Relaxed point defects in CdMg15O16 (R-3m)

Each is one defect in a periodic cell, named by the atoms that it adds and removes. Nearby atoms may have rearranged, and its site needn't be the most stable one. Unless it was free, the lattice is the bulk crystal's, which may come from another functional.

Mg in place of one O atom (Cd16Mg241O255, charge +1, atomic moments summing to 0.6 μB), loosely relaxed in r2SCAN:
512
Lattice="-11.9671 0 0 -5.9835 -10.3638 0 -5.9835 3.4546 39.3105" pbc="T T T"
Cd -7.37 -2.691 0.025
Cd -4.594 -2.689 0.019
O -14.98 -8.607 1.545
O -11.966 -8.633 1.546
O -8.953 -8.607 1.546
O -5.983 -8.605 1.571
O -13.472 -6.028 1.559
O -10.461 -6.026 1.558
Mg -5.981 -4.885 1.634
O -11.968 -3.435 1.558
O -8.985 -3.447 1.605
O -2.987 -3.449 1.606
O -7.474 -0.865 1.569
O -4.494 -0.869 1.567
O -10.476 -0.847 1.556
O -1.492 -0.848 1.557
O -7.53 -5.966 1.781
O -4.435 -5.966 1.796
Mg -16.446 -9.498 2.714
Mg -13.464 -9.476 2.711
Mg -10.468 -9.477 2.711
Mg -7.487 -9.498 2.714
Mg -11.965 -6.91 2.712
Mg -13.394 -4.315 2.728
Mg -10.541 -4.314 2.727
Mg -11.967 -1.707 2.715
Mg -8.996 -1.679 2.713
Mg -2.972 -1.682 2.714
Mg -5.981 -7.032 2.84
Mg -14.918 -6.923 2.756
Mg -9.013 -6.922 2.754
Mg -5.984 -1.608 2.776
Mg -7.824 -4.268 3
Mg -4.142 -4.272 3.004
O -5.986 -5.014 3.781
O -13.453 -7.771 3.949
O -10.477 -7.771 3.949
O -7.492 -2.558 3.946
O -4.477 -2.561 3.947
O -11.967 0.019 3.94
O -8.978 0.019 3.94
O -2.989 0.018 3.94
O -16.451 -7.764 3.992
O -7.482 -7.761 3.989
O -11.966 -5.176 3.954
O -13.462 -2.582 3.953
O -10.472 -2.58 3.953
O -5.983 0.027 3.958
O -14.858 -5.19 4.069
O -9.074 -5.19 4.065
Mg -17.951 -8.649 5.195
Mg -14.95 -8.636 5.175
Mg -11.965 -8.63 5.165
Mg -8.982 -8.636 5.174
Mg -16.399 -6.067 5.228
Mg -7.533 -6.064 5.226
Mg -13.428 -6.048 5.199
Mg -10.504 -6.048 5.199
Mg -11.966 -3.437 5.18
Mg -5.985 -3.411 5.173
Mg -13.455 -0.845 5.163
Mg -10.479 -0.844 5.163
Mg -7.49 -0.835 5.173
Mg -4.477 -0.836 5.174
Mg -14.889 -3.419 5.257
Mg -9.045 -3.419 5.256
O -5.983 -6.876 6.346
O -7.481 -4.308 6.347
O -4.487 -4.309 6.347
O -16.455 -9.491 6.376
O -13.462 -9.493 6.371
O -10.47 -9.494 6.371
O -7.479 -9.491 6.376
O -14.944 -6.912 6.395
O -11.966 -6.904 6.381
O -8.989 -6.912 6.394
O -13.442 -4.3 6.407
O -10.491 -4.301 6.406
O -11.967 -1.711 6.372
O -8.982 -1.71 6.376
O -5.984 -1.714 6.361
O -2.985 -1.711 6.376
Mg -16.447 -7.77 7.603
Mg -13.458 -7.772 7.602
Mg -10.475 -7.772 7.602
Mg -7.487 -7.771 7.603
Mg -14.946 -5.177 7.611
Mg -11.967 -5.166 7.617
Mg -8.988 -5.177 7.611
Mg -5.984 -5.168 7.592
Mg -13.45 -2.572 7.616
Mg -10.484 -2.572 7.615
Mg -7.479 -2.576 7.597
Mg -4.49 -2.576 7.597
Mg -11.967 0.008 7.598
Mg -8.978 0.009 7.597
Mg -5.984 0.009 7.592
Mg -2.989 0.009 7.597
O -17.95 -8.622 8.783
O -14.958 -8.632 8.793
O -11.967 -8.632 8.791
O -8.976 -8.632 8.793
O -16.455 -6.035 8.781
O -13.46 -6.039 8.798
O -10.474 -6.039 8.798
O -7.479 -6.036 8.781
O -14.961 -3.445 8.786
O -11.967 -3.439 8.808
O -8.973 -3.445 8.786
O -5.984 -3.446 8.777
O -13.462 -0.853 8.794
O -10.473 -0.853 8.793
O -7.479 -0.856 8.786
O -4.488 -0.857 8.786
Mg -17.951 -6.899 10.009
Mg -14.957 -6.903 10.014
Mg -11.967 -6.904 10.016
Mg -8.977 -6.903 10.014
Mg -16.455 -4.309 10.009
Mg -13.463 -4.309 10.019
Mg -10.472 -4.31 10.019
Mg -7.479 -4.31 10.009
Mg -14.96 -1.718 10.014
Mg -11.967 -1.716 10.022
Mg -8.974 -1.718 10.013
Mg -5.983 -1.718 10.01
Mg -13.464 0.871 10.013
Mg -10.47 0.871 10.013
Mg -7.479 0.869 10.013
Mg -4.488 0.869 10.013
O -16.455 -7.765 11.2
O -13.462 -7.767 11.205
O -10.471 -7.767 11.205
O -7.478 -7.765 11.2
O -14.96 -5.174 11.202
O -11.966 -5.174 11.208
O -8.973 -5.174 11.201
O -5.983 -5.173 11.198
O -13.464 -2.582 11.206
O -10.469 -2.582 11.206
O -7.478 -2.584 11.199
O -4.489 -2.584 11.2
O -11.967 0.01 11.204
O -8.975 0.007 11.204
O -5.983 0.006 11.203
O -2.992 0.007 11.204
Mg -17.949 -8.629 12.422
Mg -14.957 -8.63 12.423
Mg -11.966 -8.63 12.423
Mg -8.975 -8.63 12.423
Mg -16.454 -6.038 12.421
Mg -13.462 -6.039 12.424
Mg -10.47 -6.039 12.424
Mg -7.478 -6.038 12.421
Mg -14.959 -3.447 12.423
Mg -11.966 -3.448 12.426
Mg -8.973 -3.447 12.423
Mg -5.983 -3.447 12.421
Mg -13.463 -0.856 12.425
Mg -10.469 -0.856 12.425
Mg -7.478 -0.857 12.423
Mg -4.487 -0.857 12.423
O -17.95 -6.903 13.614
O -14.958 -6.903 13.614
O -11.966 -6.903 13.616
O -8.974 -6.903 13.615
O -16.454 -4.312 13.613
O -13.463 -4.312 13.616
O -10.469 -4.312 13.616
O -7.478 -4.312 13.613
O -14.958 -1.721 13.616
O -11.966 -1.721 13.616
O -8.974 -1.721 13.616
O -5.983 -1.722 13.614
O -13.462 0.87 13.615
O -10.47 0.87 13.615
O -7.478 0.869 13.615
O -4.487 0.869 13.615
Mg -19.447 -7.767 14.833
Mg -16.455 -7.767 14.833
Mg -13.463 -7.767 14.833
Mg -10.471 -7.767 14.833
Mg -17.95 -5.176 14.832
Mg -14.959 -5.176 14.833
Mg -11.967 -5.177 14.834
Mg -8.975 -5.176 14.833
Mg -16.455 -2.585 14.833
Mg -13.463 -2.586 14.834
Mg -10.471 -2.586 14.834
Mg -7.479 -2.586 14.833
Mg -14.959 0.006 14.833
Mg -11.967 0.006 14.834
Mg -8.975 0.006 14.833
Mg -5.984 0.005 14.833
O -17.951 -8.631 16.029
O -14.959 -8.631 16.029
O -11.968 -8.631 16.029
O -8.976 -8.631 16.029
O -16.456 -6.041 16.028
O -13.464 -6.041 16.029
O -10.472 -6.041 16.029
O -7.48 -6.04 16.028
O -14.96 -3.45 16.029
O -11.968 -3.45 16.029
O -8.976 -3.45 16.029
O -5.984 -3.45 16.028
O -13.464 -0.859 16.029
O -10.472 -0.859 16.029
O -7.48 -0.859 16.029
O -4.489 -0.859 16.029
Mg -17.952 -6.905 17.246
Mg -14.96 -6.905 17.245
Mg -11.968 -6.905 17.246
Mg -8.977 -6.905 17.246
Mg -16.456 -4.314 17.245
Mg -13.464 -4.314 17.246
Mg -10.472 -4.314 17.246
Mg -7.481 -4.314 17.246
Mg -14.961 -1.723 17.246
Mg -11.968 -1.723 17.246
Mg -8.976 -1.723 17.246
Mg -5.985 -1.723 17.245
Mg -13.465 0.868 17.246
Mg -10.472 0.868 17.245
Mg -7.481 0.868 17.246
Mg -4.489 0.868 17.246
O -19.447 -7.769 18.444
O -16.456 -7.769 18.444
O -13.464 -7.769 18.445
O -10.472 -7.769 18.445
O -17.952 -5.178 18.444
O -14.96 -5.179 18.444
O -11.968 -5.178 18.445
O -8.976 -5.179 18.445
O -16.456 -2.588 18.444
O -13.464 -2.587 18.444
O -10.472 -2.587 18.445
O -7.48 -2.587 18.445
O -14.96 0.003 18.445
O -11.968 0.004 18.444
O -8.976 0.003 18.445
O -5.984 0.003 18.445
Mg -17.951 -8.634 19.657
Mg -14.96 -8.634 19.657
Mg -11.968 -8.634 19.657
Mg -8.976 -8.634 19.657
Mg -16.456 -6.043 19.657
Mg -13.464 -6.043 19.657
Mg -10.472 -6.043 19.657
Mg -7.48 -6.043 19.657
Mg -14.96 -3.452 19.657
Mg -11.968 -3.452 19.657
Mg -8.976 -3.452 19.657
Mg -5.984 -3.452 19.657
Mg -13.464 -0.861 19.657
Mg -10.472 -0.861 19.657
Mg -7.48 -0.861 19.658
Mg -4.489 -0.861 19.657
O -17.951 -6.907 20.86
O -14.959 -6.907 20.86
O -11.968 -6.907 20.86
O -8.976 -6.907 20.86
O -16.455 -4.316 20.86
O -13.464 -4.316 20.86
O -10.472 -4.316 20.86
O -7.48 -4.316 20.86
O -14.96 -1.725 20.86
O -11.968 -1.725 20.86
O -8.976 -1.725 20.86
O -5.984 -1.725 20.86
O -13.463 0.866 20.86
O -10.472 0.866 20.86
O -7.48 0.866 20.86
O -4.488 0.866 20.86
Mg -19.447 -7.772 22.069
Mg -16.455 -7.772 22.069
Mg -13.463 -7.772 22.069
Mg -10.472 -7.772 22.069
Mg -17.951 -5.181 22.069
Mg -14.959 -5.181 22.069
Mg -11.967 -5.181 22.069
Mg -8.976 -5.181 22.069
Mg -16.455 -2.59 22.069
Mg -13.463 -2.59 22.069
Mg -10.471 -2.59 22.069
Mg -7.48 -2.59 22.069
Mg -14.959 0.001 22.069
Mg -11.967 0.001 22.069
Mg -8.975 0.001 22.069
Mg -5.984 0.001 22.069
O -19.447 -6.045 23.275
O -16.455 -6.045 23.275
O -13.464 -6.045 23.275
O -10.472 -6.045 23.275
O -17.951 -3.454 23.275
O -14.959 -3.454 23.276
O -11.968 -3.454 23.275
O -8.976 -3.454 23.275
O -16.455 -0.863 23.276
O -13.464 -0.863 23.276
O -10.472 -0.863 23.276
O -7.48 -0.863 23.276
O -14.96 1.728 23.276
O -11.968 1.728 23.276
O -8.976 1.728 23.276
O -5.984 1.728 23.276
Mg -17.952 -6.909 24.482
Mg -14.96 -6.909 24.482
Mg -11.968 -6.909 24.483
Mg -8.977 -6.909 24.482
Mg -16.456 -4.318 24.482
Mg -13.464 -4.318 24.482
Mg -10.472 -4.318 24.482
Mg -7.481 -4.318 24.482
Mg -14.96 -1.727 24.483
Mg -11.968 -1.727 24.483
Mg -8.977 -1.727 24.482
Mg -5.985 -1.727 24.482
Mg -13.464 0.864 24.483
Mg -10.472 0.864 24.483
Mg -7.48 0.864 24.483
Mg -4.489 0.864 24.483
O -19.449 -7.773 25.69
O -16.456 -7.773 25.689
O -13.464 -7.773 25.691
O -10.473 -7.773 25.691
O -17.952 -5.182 25.689
O -14.96 -5.182 25.69
O -11.969 -5.183 25.69
O -8.977 -5.182 25.689
O -16.456 -2.591 25.69
O -13.465 -2.591 25.69
O -10.473 -2.591 25.69
O -7.481 -2.591 25.689
O -14.961 0 25.691
O -11.969 0 25.69
O -8.977 0 25.69
O -5.985 0 25.691
Mg -19.448 -6.047 26.892
Mg -16.456 -6.047 26.892
Mg -13.464 -6.047 26.894
Mg -10.472 -6.047 26.894
Mg -17.952 -3.456 26.892
Mg -14.96 -3.456 26.893
Mg -11.968 -3.456 26.894
Mg -8.977 -3.456 26.893
Mg -16.457 -0.865 26.894
Mg -13.464 -0.865 26.894
Mg -10.472 -0.865 26.894
Mg -7.481 -0.865 26.894
Mg -14.961 1.727 26.894
Mg -11.968 1.726 26.893
Mg -8.977 1.726 26.894
Mg -5.985 1.726 26.895
O -20.943 -6.911 28.102
O -17.951 -6.911 28.1
O -14.96 -6.912 28.102
O -11.968 -6.912 28.104
O -19.447 -4.321 28.1
O -16.456 -4.321 28.1
O -13.464 -4.322 28.102
O -10.472 -4.321 28.103
O -17.951 -1.73 28.102
O -14.96 -1.73 28.102
O -11.968 -1.73 28.102
O -8.976 -1.73 28.103
O -16.456 0.861 28.104
O -13.464 0.862 28.102
O -10.471 0.862 28.102
O -7.48 0.861 28.104
Mg -19.446 -7.775 29.302
Mg -16.456 -7.775 29.302
Mg -13.463 -7.776 29.306
Mg -10.471 -7.776 29.306
Mg -17.951 -5.185 29.3
Mg -14.961 -5.186 29.302
Mg -11.967 -5.186 29.304
Mg -8.974 -5.185 29.303
Mg -16.455 -2.595 29.302
Mg -13.464 -2.595 29.303
Mg -10.47 -2.595 29.303
Mg -7.479 -2.595 29.303
Mg -14.959 -0.003 29.304
Mg -11.967 -0.002 29.302
Mg -8.975 -0.003 29.304
Mg -5.984 -0.004 29.306
O -13.464 -6.051 30.517
O -10.47 -6.051 30.518
O -19.444 -6.048 30.513
O -16.457 -6.048 30.513
O -17.95 -3.46 30.513
O -14.962 -3.46 30.514
O -11.967 -3.461 30.514
O -8.972 -3.46 30.515
O -16.456 -0.868 30.518
O -13.464 -0.867 30.513
O -10.469 -0.867 30.514
O -7.477 -0.868 30.518
O -14.959 1.724 30.517
O -11.967 1.726 30.514
O -8.975 1.725 30.517
O -5.983 1.723 30.522
Mg -20.937 -6.913 31.717
Mg -17.951 -6.909 31.716
Mg -14.963 -6.912 31.716
Mg -11.967 -6.916 31.721
Mg -19.44 -4.326 31.715
Mg -16.461 -4.326 31.714
Mg -13.466 -4.326 31.712
Mg -10.468 -4.326 31.712
Mg -17.95 -1.735 31.717
Mg -14.962 -1.733 31.713
Mg -11.967 -1.732 31.71
Mg -8.971 -1.733 31.713
Mg -16.455 0.86 31.722
Mg -13.463 0.863 31.713
Mg -10.47 0.863 31.713
Mg -7.478 0.86 31.721
O -20.931 -5.195 32.928
O -17.95 -5.186 32.941
O -14.97 -5.195 32.928
O -11.967 -5.197 32.928
O -19.435 -2.601 32.929
O -16.464 -2.601 32.93
O -13.469 -2.601 32.919
O -10.465 -2.601 32.919
O -17.95 -0.004 32.946
O -14.966 -0.003 32.929
O -11.967 0.001 32.918
O -8.967 -0.002 32.928
O -16.453 2.583 32.943
O -13.463 2.594 32.93
O -10.47 2.596 32.929
O -7.48 2.584 32.943
Mg -19.442 -6.051 34.145
Mg -16.459 -6.051 34.145
Mg -13.474 -6.06 34.126
Mg -10.46 -6.06 34.126
Mg -17.95 -3.463 34.145
Mg -14.981 -3.475 34.108
Mg -11.967 -3.474 34.101
Mg -8.952 -3.474 34.107
Mg -16.461 -0.875 34.133
Mg -13.471 -0.865 34.103
Mg -10.461 -0.863 34.102
Mg -7.472 -0.875 34.131
Mg -14.957 1.727 34.132
Mg -11.965 1.743 34.113
Mg -8.977 1.729 34.131
Mg -5.983 1.722 34.151
O -13.492 -4.353 35.307
O -10.442 -4.353 35.306
O -14.99 -1.747 35.315
O -11.966 -1.733 35.294
O -8.942 -1.746 35.312
O -13.471 0.881 35.315
O -10.461 0.883 35.313
O -20.944 -6.923 35.379
O -17.95 -6.905 35.362
O -14.957 -6.922 35.379
O -11.967 -6.927 35.368
O -19.444 -4.325 35.372
O -16.457 -4.325 35.373
O -17.951 -1.729 35.376
O -16.457 0.86 35.376
O -7.476 0.86 35.376
Mg -13.515 -2.63 36.424
Mg -10.417 -2.63 36.421
Mg -11.966 0.052 36.446
Mg -11.967 -5.244 36.512
Mg -14.983 0.01 36.532
Mg -8.947 0.011 36.529
Mg -20.943 -5.195 36.573
Mg -17.951 -5.188 36.576
Mg -14.958 -5.194 36.573
Mg -19.443 -2.594 36.573
Mg -16.458 -2.594 36.574
Mg -17.95 -0.009 36.586
Mg -16.448 2.579 36.588
Mg -13.463 2.584 36.573
Mg -10.471 2.584 36.572
Mg -7.486 2.58 36.588
O -11.968 -3.564 37.487
O -13.539 -0.85 37.542
O -10.392 -0.845 37.531
O -20.959 -3.452 37.75
O -11.966 1.732 37.695
O -22.434 -6.05 37.769
O -19.446 -6.043 37.759
O -16.455 -6.043 37.759
O -13.466 -6.049 37.769
O -17.95 -3.459 37.758
O -14.941 -3.452 37.753
O -19.454 -0.875 37.774
O -16.447 -0.875 37.773
O -17.951 1.72 37.764
O -14.927 1.702 37.799
O -9.006 1.702 37.797
Cd -11.96 -1.794 38.611
Cd -11.967 -6.899 39.296
Cd -19.452 -4.311 39.293
Cd -16.447 -4.311 39.294
Cd -13.421 -4.253 39.293
Cd -10.511 -4.253 39.293
Cd -17.951 -1.726 39.297
Cd -14.891 -1.718 39.299
Cd -9.044 -1.72 39.301
Cd -16.438 0.861 39.301
Cd -7.497 0.86 39.302
Cd -14.949 3.449 39.298
Cd -11.966 3.428 39.277
Cd -8.985 3.449 39.297
